Relaxed crystal structures

Pr2VO4(AsO4) (I-4m2), relaxed in r2SCAN+rVV10:
{"group": "I-4m2", "cell": {"a": 7.347, "c": 6.48}, "sites": [["Pr", "2a", 0, 0, 0], ["Pr", "2c", 0, 0.5, 0.25], ["V", "2b", 0, 0, 0.5], ["As", "2d", 0, 0.5, 0.75], ["O", "8i", 0.179, 0, 0.6682], ["O", "8i", 0.3224, 0, 0.0841]]}

TlSc(AsO4)2 (I-4m2), relaxed in r2SCAN+rVV10:
{"group": "I-4m2", "cell": {"a": 6.864, "c": 6.196}, "sites": [["Tl", "2a", 0, 0, 0], ["Sc", "2c", 0, 0.5, 0.25], ["As", "2b", 0, 0, 0.5], ["As", "2d", 0, 0.5, 0.75], ["O", "8i", 0.1895, 0, 0.6748], ["O", "8i", 0.3215, 0, 0.0624]]}

TlAsO4 (I41/amd), relaxed in r2SCAN+rVV10:
{"group": "I4_1/amd", "origin": 2, "cell": {"a": 7.057, "c": 6.261}, "sites": [["Tl", "4a", 0, 0.75, 0.125], ["As", "4b", 0, 0.25, 0.375], ["O", "16h", 0, 0.0699, 0.1961]]}

Tl3Sc(AsO4)4 (C2/m), relaxed in r2SCAN+rVV10:
{"group": "I2/m", "cell": {"a": 8.102, "b": 5.667, "c": 14.14, "beta": 89.43}, "sites": [["Sc", "2a", 0, 0, 0], ["Tl", "2c", 0.5, 0.5, 0], ["Tl", "4i", -0.0033, 0, 0.2477], ["As", "4i", 0.3596, 0, 0.1267], ["As", "4i", 0.361, 0, 0.6192], ["O", "8j", 0.4848, 0.243, 0.1261], ["O", "8j", 0.4776, 0.2518, 0.6154], ["O", "4i", 0.2474, 0, 0.0288], ["O", "4i", 0.2607, 0, 0.2321], ["O", "4i", 0.2601, 0, 0.5163], ["O", "4i", 0.2658, 0, 0.7253]]}

NaTlAs4O12 (C2/m), relaxed in r2SCAN+rVV10:
{"group": "I2/m", "cell": {"a": 4.847, "b": 8.399, "c": 9.722, "beta": 90.38}, "sites": [["Tl", "2a", 0, 0, 0], ["Na", "2c", 0.5, 0.5, 0], ["As", "8j", 0.0073, 0.3325, 0.2496], ["O", "4i", 0.3686, 0, 0.1382], ["O", "8j", 0.8089, 0.1882, 0.1441], ["O", "4i", 0.3795, 0, 0.6519], ["O", "8j", 0.8124, 0.1881, 0.6446]]}

TlGeAsO6 (P312), relaxed in r2SCAN+rVV10:
{"group": "P312", "cell": {"a": 4.915, "c": 4.722}, "sites": [["Tl", "1a", 0, 0, 0], ["Ge", "1d", "1/3", "2/3", 0.5], ["As", "1f", "2/3", "1/3", 0.5], ["O", "6l", 0.3768, 0.0075, 0.2829]]}

TlSiAsO6 (P312), relaxed in r2SCAN+rVV10:
{"group": "P312", "cell": {"a": 4.789, "c": 4.722}, "sites": [["Tl", "1a", 0, 0, 0], ["Si", "1d", "1/3", "2/3", 0.5], ["As", "1f", "2/3", "1/3", 0.5], ["O", "6l", 0.3732, -0.0071, 0.2893]]}

TlGeAsO6 (P-31c), relaxed in r2SCAN+rVV10:
{"group": "P-31c", "cell": {"a": 4.916, "c": 9.438}, "sites": [["Tl", "2b", 0, 0, 0], ["Ge", "2c", "1/3", "2/3", 0.25], ["As", "2d", "2/3", "1/3", 0.25], ["O", "12i", 0.377, 0.0078, 0.1414]]}

HgCdAs4O12 (C2/m), relaxed in r2SCAN+rVV10:
{"group": "I2/m", "cell": {"a": 4.856, "b": 8.41, "c": 9.861, "beta": 89.96}, "sites": [["Hg", "2a", 0, 0, 0], ["Cd", "2c", 0.5, 0.5, 0], ["As", "8j", 0.0002, 0.3334, 0.2492], ["O", "4i", 0.3811, 0, 0.1466], ["O", "8j", 0.8099, 0.1902, 0.1457], ["O", "4i", 0.3746, 0, 0.6453], ["O", "8j", 0.8127, 0.1875, 0.6463]]}

TlGeAsO6 (P321), relaxed in r2SCAN+rVV10:
{"group": "P321", "cell": {"a": 8.418, "c": 4.716}, "sites": [["Tl", "3e", 0.3717, 0, 0], ["Ge", "3f", 0.7004, 0, 0.5], ["As", "1a", 0, 0, 0], ["As", "2d", "1/3", "2/3", 0.5059], ["O", "6g", 0.0986, 0.8946, 0.7672], ["O", "6g", 0.1292, 0.6025, 0.7163], ["O", "6g", 0.2177, 0.7634, 0.293]]}

TlGeAsO6 (P2/m), relaxed in r2SCAN+rVV10:
{"group": "P2/m", "cell": {"a": 4.908, "b": 8.531, "c": 4.723, "beta": 90.21}, "sites": [["Tl", "1a", 0, 0, 0], ["Tl", "1e", 0.5, 0.5, 0], ["Ge", "2k", 0, 0.3343, 0.5], ["As", "2l", 0.5, 0.1677, 0.5], ["O", "2m", 0.3746, 0, 0.2858], ["O", "2n", 0.869, 0.5, 0.2796], ["O", "4o", 0.8076, 0.1816, 0.2849], ["O", "4o", 0.3176, 0.6922, 0.2807]]}
